Relaxed point defects in Y2NiSiCl2 (P3m1)

Each is one defect in a periodic cell, named by the atoms that it adds and removes. Nearby atoms may have rearranged, and its site needn't be the most stable one. Unless it was free, the lattice is the bulk crystal's, which may come from another functional.

One Cl vacancy (Cl17Ni9Si9Y18, net moment 4.3 μB), relaxed in r2SCAN+rVV10:
53
Lattice="11.7741 0 0 -5.887 10.1967 0 23.5482 13.5955 10.0238" pbc="T T T"
Si 1.962 1.133 0.111
Ni 0.003 2.264 0.136
Ni 3.922 2.264 0.136
Ni 7.849 2.273 0.104
Ni -1.969 5.661 0.104
Ni 1.962 5.666 0.111
Ni 5.894 5.661 0.104
Ni -3.925 9.067 0.136
Ni 0.001 9.063 0.111
Ni 3.923 9.063 0.111
Y 13.736 3.533 1.837
Y 5.771 10.13 1.837
Y 9.928 10.13 1.837
Y 5.884 3.397 1.882
Y 9.815 3.397 1.882
Y 3.921 6.8 1.876
Y 7.849 6.801 1.882
Y 11.778 6.8 1.876
Y 1.962 10.192 1.876
Cl 13.736 7.931 3.546
Cl 13.736 14.728 3.549
Cl 9.813 7.941 3.558
Cl 17.66 7.941 3.558
Cl 11.766 11.324 3.558
Cl 15.707 11.324 3.558
Cl 5.896 14.724 3.558
Cl 9.803 14.724 3.558
Cl 19.623 9.064 6.446
Cl 17.661 12.462 6.446
Cl 21.585 12.462 6.446
Cl 15.692 9.06 6.452
Cl 23.555 9.06 6.452
Cl 13.736 12.502 6.487
Cl 11.808 15.842 6.487
Cl 15.665 15.842 6.487
Cl 19.623 15.869 6.452
Y 19.623 13.597 8.098
Y 23.54 13.591 8.146
Y 27.481 13.591 8.146
Y 17.654 16.99 8.099
Y 21.593 16.99 8.099
Y 25.511 17.004 8.146
Y 15.7 20.393 8.098
Y 19.623 20.401 8.099
Y 23.547 20.393 8.098
Si 29.45 14.738 9.923
Si 33.345 14.738 9.923
Si 23.533 18.136 9.923
Si 27.488 18.136 9.923
Si 31.398 18.127 9.935
Si 21.585 21.508 9.923
Si 25.511 21.526 9.93
Si 29.436 21.508 9.923
